Relaxed structures from a DFT study of these cases:
- interstitial Ni in Al3Ni (Pnma)
- Al vacancy in Al3Ni (Pnma)
- interstitial Al in Al3Ni (Pnma)
- Ni on Al's site in Al3Ni (Pnma)
- Al on Ni's site in Al3Ni (Pnma)
- Ni vacancy in Al3Ni (Pnma)

They can include metastable forms and reference structures, such as a clean host or a free molecule. Learned potentials proposed many of the starting structures, and made any amorphous part.

A periodic cell (Al143Ni48), relaxed in r2SCAN:
191
Lattice="0 -14.6165 0 -13.161 -7.3082 0 0 -7.3082 -14.3095" pbc="T T T"
Ni -10.723 -27.406 -14.061
Ni -4.156 -20.098 -14.056
Ni -10.721 -20.098 -14.039
Ni -4.149 -12.789 -14.04
Al -6.64 -23.748 -13.902
Al -6.64 -16.447 -13.902
Al -0.063 -16.443 -13.91
Al -0.063 -9.136 -13.91
Al -8.749 -25.997 -13.661
Al -8.744 -21.513 -13.665
Al -2.188 -21.515 -13.704
Al -8.744 -18.683 -13.665
Al -2.188 -18.68 -13.704
Al -8.749 -14.198 -13.661
Al -2.172 -14.202 -13.668
Al -2.172 -11.377 -13.668
Al -12.031 -21.516 -12.564
Al -5.444 -21.506 -12.558
Al -12.031 -18.68 -12.564
Al -5.444 -18.69 -12.558
Al -5.446 -14.209 -12.564
Al -5.446 -11.37 -12.564
Al -12.035 -26.022 -12.544
Al -12.035 -14.173 -12.544
Al -9.929 -23.769 -12.32
Ni -0.885 -20.098 -12.31
Al -9.929 -16.427 -12.32
Al -3.346 -16.449 -12.33
Al -3.346 -9.129 -12.33
Ni -7.432 -20.098 -12.188
Ni -7.426 -12.789 -12.192
Ni -0.85 -12.789 -12.198
Ni -12.302 -23.765 -11.661
Ni -12.302 -16.43 -11.661
Ni -5.714 -16.448 -11.651
Ni -5.714 -9.131 -11.651
Al -9.808 -20.098 -11.525
Al -3.182 -20.098 -11.506
Al -9.8 -12.789 -11.495
Al -3.22 -12.789 -11.521
Al -7.696 -22.337 -11.283
Al -7.696 -17.858 -11.283
Al -1.109 -17.9 -11.309
Al -7.692 -15.032 -11.285
Al -1.12 -15.043 -11.29
Al -7.692 -10.547 -11.285
Al -1.12 -10.536 -11.29
Al -1.109 -7.679 -11.309
Al -10.977 -25.184 -10.166
Al -10.987 -22.347 -10.185
Al -4.393 -17.866 -10.172
Al -10.987 -17.848 -10.185
Al -10.977 -15.011 -10.166
Al -4.391 -15.038 -10.18
Al -4.391 -10.541 -10.18
Al -4.393 -7.713 -10.172
Al -13.102 -20.098 -9.947
Al -6.514 -20.098 -9.937
Al -6.5 -12.789 -9.947
Ni -9.002 -23.745 -9.808
Ni -9.002 -16.45 -9.808
Ni -2.409 -16.478 -9.809
Ni -2.409 -9.101 -9.809
Ni -10.729 -20.098 -9.277
Ni -4.14 -20.098 -9.264
Ni -4.127 -12.789 -9.271
Al -0.042 -16.455 -9.154
Ni -10.636 -12.789 -9.221
Al -0.042 -9.124 -9.154
Al -6.627 -16.442 -9.14
Al -6.627 -9.137 -9.14
Al -8.746 -21.51 -8.898
Al -8.746 -18.686 -8.898
Al -2.101 -18.729 -8.899
Al -8.706 -14.219 -8.899
Al -2.15 -14.217 -8.9
Al -8.706 -11.36 -8.899
Al -2.15 -11.362 -8.9
Al -2.101 -6.85 -8.899
Al -12.148 -14.156 -7.907
Al -12.148 -11.423 -7.907
Al -12.037 -21.518 -7.804
Al -5.458 -21.513 -7.793
Al -12.037 -18.677 -7.804
Al -5.458 -18.682 -7.793
Al -5.453 -14.205 -7.804
Al -5.453 -11.373 -7.804
Al -9.931 -23.759 -7.561
Al -3.347 -16.462 -7.559
Al -9.931 -16.436 -7.561
Al -3.347 -9.117 -7.559
Ni -7.437 -20.098 -7.423
Ni -7.429 -12.789 -7.417
Ni -0.851 -12.789 -7.423
Ni -0.916 -5.481 -7.292
Ni -12.302 -23.759 -6.897
Ni -12.302 -16.437 -6.897
Ni -5.72 -16.444 -6.884
Ni -5.72 -9.135 -6.884
Al -9.812 -20.098 -6.752
Al -9.836 -12.789 -6.784
Al -3.225 -12.789 -6.761
Al -3.262 -5.481 -6.742
Al -7.705 -17.857 -6.513
Al -1.112 -17.851 -6.496
Al -7.694 -15.03 -6.508
Al -1.115 -15.039 -6.516
Al -7.694 -10.549 -6.508
Al -1.115 -10.54 -6.516
Al -7.705 -7.722 -6.513
Al -1.112 -7.728 -6.496
Al -11.016 -15.004 -5.454
Al -11.016 -10.575 -5.454
Al -11 -22.342 -5.415
Al -11 -17.854 -5.415
Al -4.418 -17.858 -5.404
Al -4.411 -15.029 -5.415
Al -4.411 -10.549 -5.415
Al -4.418 -7.721 -5.404
Al -13.096 -20.098 -5.171
Al -6.528 -20.098 -5.168
Al -6.522 -12.789 -5.168
Al -13.09 -12.789 -5.131
Ni -9.024 -16.439 -5.043
Ni -2.434 -16.446 -5.033
Ni -9.024 -9.139 -5.043
Ni -2.434 -9.133 -5.033
Ni -10.728 -20.098 -4.501
Ni -10.72 -12.789 -4.504
Ni -4.143 -12.789 -4.506
Ni -4.158 -5.481 -4.485
Al -6.646 -16.441 -4.369
Al -0.055 -16.445 -4.36
Al -6.646 -9.138 -4.369
Al -0.055 -9.134 -4.36
Al -8.751 -21.515 -4.129
Al -8.751 -18.68 -4.129
Al -8.759 -14.207 -4.133
Al -2.166 -14.204 -4.139
Al -8.759 -11.372 -4.133
Al -2.166 -11.375 -4.139
Al -2.171 -6.887 -4.131
Al -2.171 -4.075 -4.131
Al -12.036 -21.511 -3.023
Al -12.036 -18.684 -3.023
Al -5.465 -18.682 -3.021
Al -12.029 -14.21 -3.025
Al -5.461 -14.202 -3.03
Al -12.029 -11.369 -3.025
Al -5.461 -11.376 -3.03
Al -5.465 -6.897 -3.021
Al -9.936 -16.448 -2.788
Al -3.356 -16.447 -2.789
Al -9.936 -9.131 -2.788
Al -3.356 -9.132 -2.789
Ni -7.439 -20.098 -2.653
Ni -7.442 -12.789 -2.659
Ni -0.856 -12.789 -2.664
Ni -0.853 -5.481 -2.648
Ni -12.305 -16.447 -2.103
Ni -5.73 -16.443 -2.118
Ni -12.305 -9.132 -2.103
Ni -5.73 -9.136 -2.118
Al -9.807 -20.098 -1.989
Al -9.811 -12.789 -1.985
Al -3.23 -12.789 -1.994
Al -3.233 -5.481 -1.982
Al -1.129 -15.036 -1.764
Al -1.129 -10.543 -1.764
Al -7.707 -17.86 -1.738
Al -7.709 -15.028 -1.743
Al -7.709 -10.551 -1.743
Al -7.707 -7.719 -1.738
Al -1.125 -7.718 -1.746
Al -1.125 -3.245 -1.746
Al -10.991 -17.859 -0.628
Al -10.988 -15.031 -0.636
Al -4.426 -15.03 -0.645
Al -10.988 -10.548 -0.636
Al -4.426 -10.549 -0.645
Al -10.991 -7.72 -0.628
Al -4.417 -7.72 -0.642
Al -4.417 -3.242 -0.642
Al -13.106 -20.098 -0.407
Al -13.095 -12.789 -0.4
Al -6.526 -12.789 -0.402
Al -6.521 -5.481 -0.398
Ni -9.012 -16.445 -0.261
Ni -9.012 -9.134 -0.261
Ni -2.438 -9.133 -0.275
Ni -2.438 -1.829 -0.275

A periodic cell (Al143Ni48), relaxed in r2SCAN:
191
Lattice="0 -14.6165 0 -13.161 -7.3082 0 0 -7.3082 -14.3095" pbc="T T T"
Ni -10.701 -27.45 -14.055
Ni -10.726 -20.1 -14.042
Ni -4.158 -20.096 -14.039
Ni -4.146 -12.787 -14.043
Al -6.646 -23.755 -13.903
Al -6.642 -16.44 -13.906
Al -0.064 -9.139 -13.906
Al -0.115 -16.484 -13.826
Al -8.75 -26.012 -13.682
Al -8.752 -21.518 -13.67
Al -2.175 -21.505 -13.687
Al -8.744 -18.689 -13.674
Al -8.732 -14.216 -13.671
Al -2.178 -14.198 -13.663
Al -2.169 -11.369 -13.669
Al -2.183 -18.674 -13.646
Al -5.467 -21.515 -12.563
Al -12.038 -18.675 -12.567
Al -5.466 -18.685 -12.563
Al -5.449 -14.207 -12.561
Al -12.055 -14.143 -12.559
Al -5.454 -11.374 -12.566
Al -12.038 -21.471 -12.544
Al -9.967 -23.796 -12.334
Al -3.331 -16.454 -12.305
Al -9.934 -16.442 -12.332
Al -3.362 -9.138 -12.33
Ni -7.444 -20.104 -12.191
Ni -0.92 -20.135 -12.198
Ni -7.424 -12.791 -12.194
Ni -0.862 -12.773 -12.189
Ni -12.303 -16.435 -11.668
Ni -5.727 -16.445 -11.653
Ni -5.727 -9.137 -11.653
Ni -12.297 -23.653 -11.642
Al -9.845 -12.765 -11.592
Al -9.801 -20.075 -11.514
Al -3.25 -20.109 -11.522
Al -3.228 -12.785 -11.516
Al -7.719 -22.35 -11.288
Al -7.708 -17.859 -11.281
Al -0.946 -17.878 -11.337
Al -7.705 -15.023 -11.282
Al -1.133 -15.012 -11.283
Al -7.706 -10.553 -11.29
Al -1.126 -10.54 -11.282
Al -1.131 -7.734 -11.302
Al -11.064 -25.203 -10.304
Al -10.976 -22.327 -10.171
Al -4.413 -17.858 -10.177
Al -10.995 -17.847 -10.177
Al -10.995 -15.036 -10.191
Al -4.404 -15.031 -10.182
Al -4.415 -10.55 -10.176
Al -4.42 -7.722 -10.176
Al -13.094 -12.808 -9.98
Al -13.102 -20.085 -9.934
Al -6.519 -20.104 -9.942
Al -6.523 -12.785 -9.938
Ni -9.018 -23.756 -9.811
Ni -2.417 -16.456 -9.835
Ni -9.012 -16.44 -9.804
Ni -2.439 -9.133 -9.806
Ni -10.725 -20.085 -9.268
Ni -4.144 -20.094 -9.267
Ni -10.734 -12.785 -9.324
Ni -4.144 -12.79 -9.266
Al -0.051 -16.424 -9.156
Al -6.639 -16.441 -9.141
Al -6.646 -9.134 -9.139
Al -0.066 -9.127 -9.139
Al -8.746 -21.511 -8.898
Al -8.745 -18.68 -8.893
Al -2.138 -18.681 -8.943
Al -8.76 -14.196 -8.905
Al -2.164 -14.207 -8.896
Al -8.786 -11.373 -8.915
Al -2.166 -11.371 -8.893
Al -2.164 -6.894 -8.908
Al -12.034 -21.501 -7.791
Al -5.458 -21.51 -7.792
Al -12.037 -18.678 -7.791
Al -5.464 -18.683 -7.796
Al -12.03 -14.196 -7.809
Al -5.46 -14.204 -7.797
Al -12.026 -11.363 -7.83
Al -5.46 -11.376 -7.792
Al -9.945 -23.753 -7.572
Al -9.931 -16.447 -7.553
Al -3.346 -16.449 -7.573
Al -3.349 -9.136 -7.556
Ni -7.438 -20.098 -7.419
Ni -7.445 -12.787 -7.43
Ni -0.854 -12.784 -7.416
Ni -0.845 -5.476 -7.444
Ni -12.307 -23.748 -6.896
Ni -12.303 -16.439 -6.893
Ni -5.727 -16.442 -6.888
Ni -5.726 -9.136 -6.884
Al -9.816 -12.784 -6.756
Al -3.229 -12.79 -6.755
Al -3.22 -5.467 -6.77
Al -9.811 -20.095 -6.744
Al -7.708 -17.857 -6.507
Al -1.118 -17.859 -6.526
Al -7.713 -15.03 -6.513
Al -1.121 -15.025 -6.511
Al -7.717 -10.55 -6.526
Al -1.119 -10.546 -6.506
Al -7.711 -7.725 -6.517
Al -1.117 -7.716 -6.513
Al -10.999 -22.337 -5.408
Al -11.004 -17.857 -5.399
Al -4.407 -17.856 -5.417
Al -10.998 -15.03 -5.412
Al -4.406 -15.03 -5.416
Al -10.997 -10.556 -5.425
Al -4.407 -10.549 -5.41
Al -4.403 -7.72 -5.415
Al -13.096 -20.089 -5.157
Al -6.517 -20.101 -5.172
Al -13.096 -12.789 -5.18
Al -6.524 -12.793 -5.175
Ni -9.021 -16.447 -5.021
Ni -2.43 -16.443 -5.04
Ni -9.019 -9.138 -5.039
Ni -2.428 -9.135 -5.031
Ni -10.728 -20.097 -4.489
Ni -10.728 -12.795 -4.499
Ni -4.143 -12.79 -4.504
Ni -4.137 -5.481 -4.511
Al -6.639 -16.442 -4.371
Al -0.059 -16.445 -4.37
Al -6.641 -9.139 -4.376
Al -0.059 -9.138 -4.347
Al -8.75 -21.514 -4.128
Al -8.748 -18.688 -4.122
Al -8.756 -14.214 -4.12
Al -2.159 -14.199 -4.121
Al -8.752 -11.378 -4.13
Al -2.162 -11.376 -4.115
Al -2.157 -6.897 -4.123
Al -2.16 -4.068 -4.132
Al -12.033 -21.502 -3.003
Al -12.029 -18.686 -2.988
Al -5.447 -18.683 -3.034
Al -12.036 -14.215 -3.018
Al -5.456 -14.206 -3.03
Al -12.039 -11.377 -3.031
Al -5.457 -11.381 -3.028
Al -5.448 -6.9 -3.033
Al -3.344 -16.439 -2.787
Al -9.932 -9.134 -2.786
Al -3.349 -9.129 -2.781
Al -9.944 -16.494 -2.74
Ni -7.439 -12.797 -2.655
Ni -7.423 -5.486 -2.659
Ni -0.849 -12.786 -2.622
Ni -0.853 -5.483 -2.648
Ni -12.305 -16.456 -2.076
Ni -5.721 -16.446 -2.12
Ni -12.306 -9.136 -2.117
Ni -5.725 -9.14 -2.124
Al -9.789 -20.102 -1.965
Al -9.811 -12.795 -1.983
Al -3.228 -12.793 -1.976
Al -3.227 -5.482 -1.985
Al -7.689 -17.863 -1.741
Al -7.706 -15.041 -1.743
Al -1.109 -15.017 -1.732
Al -7.701 -10.555 -1.748
Al -1.132 -10.548 -1.725
Al -7.696 -7.727 -1.747
Al -1.111 -7.724 -1.72
Al -1.124 -3.239 -1.747
Al -11.008 -15.044 -0.612
Al -4.422 -15.03 -0.64
Al -10.992 -10.552 -0.645
Al -4.42 -10.55 -0.641
Al -10.99 -7.737 -0.626
Al -4.425 -7.717 -0.642
Al -4.413 -3.243 -0.647
Al -11.057 -17.879 -0.48
Al -13.101 -12.786 -0.398
Al -6.524 -12.797 -0.404
Al -6.514 -5.492 -0.402
Al -13.065 -19.964 -0.298
Ni -9.02 -16.453 -0.263
Ni -9.008 -9.147 -0.272
Ni -2.456 -9.126 -0.267
Ni -2.436 -1.823 -0.273

A periodic cell (Al144Ni47), relaxed in r2SCAN:
191
Lattice="0 -14.6165 0 -13.161 -7.3082 0 0 -7.3082 -14.3095" pbc="T T T"
Ni -10.645 -27.406 -13.99
Ni -10.728 -20.098 -14.043
Ni -4.146 -20.098 -14.036
Ni -4.195 -12.789 -14.018
Al -6.655 -23.762 -13.915
Al -0.05 -16.464 -13.911
Al -6.655 -16.434 -13.915
Al -0.05 -9.115 -13.911
Al -8.745 -21.513 -13.673
Al -2.163 -21.511 -13.667
Al -8.745 -18.683 -13.673
Al -2.163 -18.685 -13.667
Al -2.182 -14.202 -13.658
Al -2.182 -11.377 -13.658
Al -8.638 -25.995 -13.646
Al -8.638 -14.201 -13.646
Al -12.029 -26.003 -12.553
Al -12.033 -21.516 -12.566
Al -5.464 -21.52 -12.568
Al -12.033 -18.679 -12.566
Al -5.464 -18.675 -12.568
Al -12.029 -14.192 -12.553
Al -5.52 -14.193 -12.577
Al -5.52 -11.386 -12.577
Al -9.917 -23.765 -12.335
Al -9.917 -16.43 -12.335
Al -3.36 -16.43 -12.324
Al -3.36 -9.149 -12.324
Ni -7.437 -20.098 -12.194
Ni -0.857 -20.098 -12.19
Ni -0.853 -12.789 -12.196
Ni -12.293 -23.761 -11.66
Ni -12.293 -16.434 -11.66
Ni -5.738 -16.429 -11.662
Ni -5.738 -9.15 -11.662
Al -9.81 -20.098 -11.526
Al -3.239 -20.098 -11.525
Al -9.739 -12.789 -11.526
Al -3.252 -12.789 -11.528
Al -7.707 -22.343 -11.286
Al -7.707 -17.853 -11.286
Al -1.123 -17.856 -11.284
Al -7.722 -14.995 -11.264
Al -1.118 -15.031 -11.282
Al -7.722 -10.584 -11.264
Al -1.118 -10.548 -11.282
Al -1.123 -7.723 -11.284
Al -10.987 -25.16 -10.164
Al -10.994 -22.336 -10.183
Al -10.994 -17.859 -10.183
Al -4.416 -17.855 -10.186
Al -10.987 -15.036 -10.164
Al -4.429 -15.025 -10.186
Al -4.429 -10.554 -10.186
Al -4.416 -7.724 -10.186
Al -6.535 -12.789 -10.045
Al -13.106 -20.098 -9.942
Al -6.51 -20.098 -9.947
Al -13.09 -12.789 -9.943
Ni -9.013 -23.739 -9.799
Ni -9.013 -16.457 -9.799
Ni -2.436 -16.443 -9.81
Ni -2.436 -9.136 -9.81
Ni -10.732 -20.098 -9.272
Ni -4.14 -20.098 -9.27
Ni -10.711 -12.789 -9.28
Ni -4.154 -12.789 -9.277
Al -6.637 -16.464 -9.132
Al -0.063 -16.451 -9.139
Al -6.637 -9.115 -9.132
Al -0.063 -9.128 -9.139
Al -8.747 -21.504 -8.903
Al -8.747 -18.691 -8.903
Al -2.166 -18.68 -8.897
Al -8.705 -14.188 -8.932
Al -2.176 -14.205 -8.899
Al -8.705 -11.39 -8.932
Al -2.176 -11.374 -8.899
Al -2.166 -6.898 -8.897
Al -12.045 -21.513 -7.801
Al -5.454 -21.513 -7.799
Al -12.045 -18.682 -7.801
Al -5.454 -18.682 -7.799
Al -12.041 -14.198 -7.798
Al -5.473 -14.2 -7.815
Al -12.041 -11.38 -7.798
Al -5.473 -11.379 -7.815
Al -9.938 -23.752 -7.564
Al -9.938 -16.444 -7.564
Al -3.354 -16.442 -7.559
Al -3.354 -9.137 -7.559
Ni -7.435 -20.098 -7.42
Ni -7.443 -12.789 -7.394
Ni -0.862 -12.789 -7.423
Ni -0.856 -5.481 -7.423
Ni -12.309 -23.753 -6.89
Ni -12.309 -16.442 -6.89
Ni -5.723 -16.443 -6.878
Ni -5.723 -9.135 -6.878
Al -9.814 -20.098 -6.759
Al -9.813 -12.789 -6.766
Al -3.24 -12.789 -6.757
Al -3.229 -5.481 -6.754
Al -7.704 -17.852 -6.53
Al -1.125 -17.859 -6.508
Al -7.701 -15.028 -6.519
Al -1.126 -15.028 -6.51
Al -7.701 -10.55 -6.519
Al -1.126 -10.551 -6.51
Al -7.704 -7.727 -6.53
Al -1.125 -7.72 -6.508
Al -11.004 -22.339 -5.416
Al -11.004 -17.856 -5.416
Al -4.405 -17.859 -5.414
Al -10.999 -15.025 -5.417
Al -4.411 -15.022 -5.419
Al -10.999 -10.554 -5.417
Al -4.411 -10.557 -5.419
Al -4.405 -7.72 -5.414
Al -13.104 -20.098 -5.169
Al -6.511 -20.098 -5.18
Al -13.104 -12.789 -5.169
Al -6.513 -12.789 -5.162
Ni -9.019 -16.44 -5.049
Ni -2.433 -16.441 -5.033
Ni -9.019 -9.139 -5.049
Ni -2.433 -9.138 -5.033
Ni -10.733 -20.098 -4.51
Ni -10.732 -12.789 -4.501
Ni -4.14 -12.789 -4.495
Ni -4.139 -5.481 -4.499
Al -6.64 -16.445 -4.371
Al -0.061 -16.443 -4.362
Al -6.64 -9.134 -4.371
Al -0.061 -9.136 -4.362
Al -8.76 -21.513 -4.159
Al -8.76 -18.683 -4.159
Al -8.75 -14.199 -4.138
Al -2.164 -14.202 -4.12
Al -8.75 -11.38 -4.138
Al -2.164 -11.377 -4.12
Al -2.166 -6.898 -4.117
Al -2.166 -4.064 -4.117
Al -12.03 -21.513 -3.023
Al -12.03 -18.683 -3.023
Al -5.449 -18.678 -3.03
Al -12.043 -14.205 -3.024
Al -5.453 -14.208 -3.025
Al -12.043 -11.374 -3.024
Al -5.453 -11.37 -3.025
Al -5.449 -6.901 -3.03
Al -9.937 -16.434 -2.795
Al -3.352 -16.441 -2.783
Al -9.937 -9.145 -2.795
Al -3.352 -9.137 -2.783
Ni -7.435 -20.098 -2.729
Ni -7.433 -12.789 -2.664
Ni -0.845 -12.789 -2.637
Ni -0.862 -5.481 -2.639
Ni -12.3 -16.45 -2.106
Ni -5.732 -16.448 -2.108
Ni -12.3 -9.129 -2.106
Ni -5.732 -9.131 -2.108
Al -9.8 -20.098 -1.992
Al -9.811 -12.789 -1.99
Al -3.228 -12.789 -1.979
Al -3.242 -5.481 -1.971
Al -7.719 -17.863 -1.768
Al -7.706 -15.023 -1.753
Al -7.706 -10.556 -1.753
Al -7.719 -7.716 -1.768
Al -1.121 -15.027 -1.74
Al -1.121 -10.552 -1.74
Al -1.123 -7.723 -1.732
Al -1.123 -3.239 -1.732
Al -10.951 -17.874 -0.633
Al -10.995 -15.028 -0.644
Al -4.411 -15.029 -0.641
Al -10.995 -10.551 -0.644
Al -4.411 -10.55 -0.641
Al -10.951 -7.705 -0.633
Al -4.408 -7.731 -0.637
Al -4.408 -3.232 -0.637
Al -6.51 -5.481 -0.516
Al -13.056 -20.098 -0.393
Al -13.109 -12.789 -0.389
Al -6.52 -12.789 -0.407
Ni -9.015 -16.434 -0.287
Ni -9.015 -9.145 -0.287
Ni -2.431 -9.138 -0.261
Ni -2.431 -1.824 -0.261

A periodic cell (Al145Ni47), relaxed in r2SCAN:
192
Lattice="0 -14.6165 0 -13.161 -7.3082 0 0 -7.3082 -14.3095" pbc="T T T"
Ni -4.157 -12.789 -14.078
Ni -10.725 -27.406 -14.032
Ni -10.728 -20.098 -14.048
Ni -4.14 -20.098 -14.045
Al -6.637 -23.757 -13.919
Al -6.637 -16.438 -13.919
Al -0.065 -16.426 -13.914
Al -0.065 -9.153 -13.914
Al -8.803 -25.936 -13.704
Al -8.746 -21.509 -13.673
Al -2.165 -21.516 -13.663
Al -8.746 -18.687 -13.673
Al -2.165 -18.679 -13.663
Al -8.803 -14.26 -13.704
Al -2.189 -14.208 -13.644
Al -2.189 -11.37 -13.644
Al -12.086 -25.964 -12.602
Al -12.04 -21.508 -12.57
Al -5.455 -21.508 -12.573
Al -12.04 -18.687 -12.57
Al -5.455 -18.687 -12.573
Al -5.268 -14.317 -12.607
Al -12.086 -14.231 -12.602
Al -5.268 -11.262 -12.607
Al -9.935 -23.718 -12.331
Al -9.935 -16.477 -12.331
Al -3.328 -16.468 -12.308
Al -3.328 -9.111 -12.308
Ni -7.433 -20.098 -12.198
Ni -0.867 -20.098 -12.189
Ni -0.858 -12.789 -12.189
Al -7.373 -12.789 -12.14
Ni -12.308 -23.745 -11.661
Ni -5.715 -23.729 -11.652
Ni -12.308 -16.451 -11.661
Ni -5.715 -16.467 -11.652
Al -9.977 -12.789 -11.568
Al -9.812 -20.098 -11.527
Al -3.237 -20.098 -11.519
Al -3.21 -12.789 -11.477
Al -7.703 -22.302 -11.266
Al -7.703 -17.893 -11.266
Al -1.124 -17.859 -11.268
Al -7.681 -15.146 -11.266
Al -1.121 -15.028 -11.27
Al -1.121 -10.551 -11.27
Al -7.681 -10.433 -11.266
Al -1.124 -7.72 -11.268
Al -11.005 -25.161 -10.192
Al -11.004 -22.331 -10.179
Al -11.004 -17.865 -10.179
Al -4.411 -17.869 -10.172
Al -11.005 -15.034 -10.192
Al -4.42 -15.036 -10.155
Al -4.42 -10.543 -10.155
Al -4.411 -7.71 -10.172
Al -13.104 -20.098 -9.936
Al -6.517 -20.098 -9.932
Al -13.092 -12.789 -9.945
Ni -9.024 -23.736 -9.8
Ni -9.024 -16.459 -9.8
Ni -2.435 -16.445 -9.796
Ni -2.435 -9.134 -9.796
Al -6.495 -12.789 -9.747
Ni -10.731 -20.098 -9.272
Ni -4.138 -20.098 -9.259
Ni -10.714 -12.789 -9.28
Ni -4.139 -12.789 -9.238
Al -6.638 -16.476 -9.106
Al -0.06 -16.448 -9.134
Al -6.638 -9.103 -9.106
Al -0.06 -9.131 -9.134
Al -8.755 -21.505 -8.887
Al -8.755 -18.69 -8.887
Al -2.163 -18.683 -8.891
Al -8.741 -14.205 -8.921
Al -2.164 -14.208 -8.885
Al -8.741 -11.374 -8.921
Al -2.164 -11.371 -8.885
Al -2.163 -6.896 -8.891
Al -12.037 -21.513 -7.797
Al -5.454 -21.507 -7.786
Al -12.037 -18.682 -7.797
Al -5.454 -18.689 -7.786
Al -12.033 -14.204 -7.805
Al -12.033 -11.375 -7.805
Al -5.422 -14.22 -7.738
Al -5.422 -11.359 -7.738
Al -9.934 -23.753 -7.557
Al -9.934 -16.442 -7.557
Al -3.348 -16.447 -7.545
Al -3.348 -9.131 -7.545
Ni -7.437 -20.098 -7.415
Ni -7.427 -12.789 -7.408
Ni -0.85 -12.789 -7.419
Ni -0.846 -5.481 -7.426
Ni -12.304 -23.754 -6.889
Ni -5.724 -16.452 -6.863
Ni -12.304 -16.442 -6.889
Ni -5.724 -9.127 -6.863
Al -9.805 -12.789 -6.762
Al -3.22 -5.481 -6.752
Al -9.814 -20.098 -6.75
Al -3.208 -12.789 -6.729
Al -7.708 -17.858 -6.514
Al -1.116 -17.86 -6.515
Al -7.708 -15.03 -6.521
Al -1.116 -15.031 -6.51
Al -7.708 -10.549 -6.521
Al -1.116 -10.548 -6.51
Al -7.708 -7.721 -6.514
Al -1.116 -7.719 -6.515
Al -10.998 -22.34 -5.418
Al -10.998 -17.856 -5.418
Al -4.406 -17.863 -5.408
Al -10.995 -15.024 -5.419
Al -4.405 -15.038 -5.386
Al -10.995 -10.555 -5.419
Al -4.405 -10.541 -5.386
Al -4.406 -7.716 -5.408
Al -13.098 -20.098 -5.176
Al -6.522 -20.098 -5.177
Al -13.098 -12.789 -5.177
Al -6.516 -12.789 -5.161
Ni -9.019 -16.44 -5.042
Ni -2.43 -16.445 -5.042
Ni -9.019 -9.139 -5.042
Ni -2.43 -9.134 -5.042
Ni -10.731 -20.098 -4.504
Ni -10.726 -12.789 -4.508
Ni -4.139 -12.789 -4.492
Ni -4.143 -5.481 -4.506
Al -6.644 -16.441 -4.371
Al -0.06 -16.449 -4.375
Al -6.644 -9.138 -4.371
Al -0.06 -9.13 -4.375
Al -8.758 -21.514 -4.143
Al -8.758 -18.682 -4.143
Al -8.749 -14.201 -4.136
Al -2.155 -14.203 -4.127
Al -8.749 -11.378 -4.136
Al -2.155 -11.376 -4.127
Al -2.162 -6.897 -4.132
Al -2.162 -4.065 -4.132
Al -12.046 -21.52 -3.043
Al -12.046 -18.675 -3.043
Al -5.468 -18.683 -3.042
Al -12.049 -14.198 -3.035
Al -5.456 -14.203 -3.022
Al -12.049 -11.381 -3.035
Al -5.456 -11.376 -3.022
Al -5.468 -6.895 -3.042
Al -9.943 -16.429 -2.796
Al -3.349 -16.421 -2.801
Al -3.349 -9.158 -2.801
Al -9.943 -9.15 -2.796
Ni -7.448 -20.098 -2.687
Ni -7.434 -12.789 -2.664
Ni -0.85 -12.789 -2.654
Ni -0.863 -5.481 -2.652
Ni -12.317 -16.433 -2.128
Ni -5.734 -16.445 -2.119
Ni -12.317 -9.146 -2.128
Ni -5.734 -9.133 -2.119
Al -9.827 -20.098 -1.998
Al -9.812 -12.789 -1.993
Al -3.225 -12.789 -1.984
Al -3.24 -5.481 -2.014
Al -7.716 -17.854 -1.765
Al -7.716 -7.725 -1.765
Al -7.706 -15.021 -1.75
Al -1.12 -15.028 -1.739
Al -7.706 -10.558 -1.75
Al -1.12 -10.551 -1.739
Al -1.139 -7.714 -1.74
Al -1.139 -3.249 -1.74
Al -11.022 -17.85 -0.666
Al -11.005 -15.016 -0.654
Al -11.005 -10.562 -0.654
Al -11.022 -7.729 -0.666
Al -4.378 -7.726 -0.709
Al -4.378 -3.236 -0.709
Al -4.411 -15.028 -0.645
Al -4.411 -10.551 -0.645
Al -6.512 -5.481 -0.47
Al -13.103 -20.098 -0.413
Al -13.115 -12.789 -0.397
Al -6.518 -12.789 -0.407
Ni -9.028 -16.426 -0.29
Ni -9.028 -9.153 -0.29
Ni -2.431 -9.14 -0.271
Ni -2.431 -1.823 -0.271
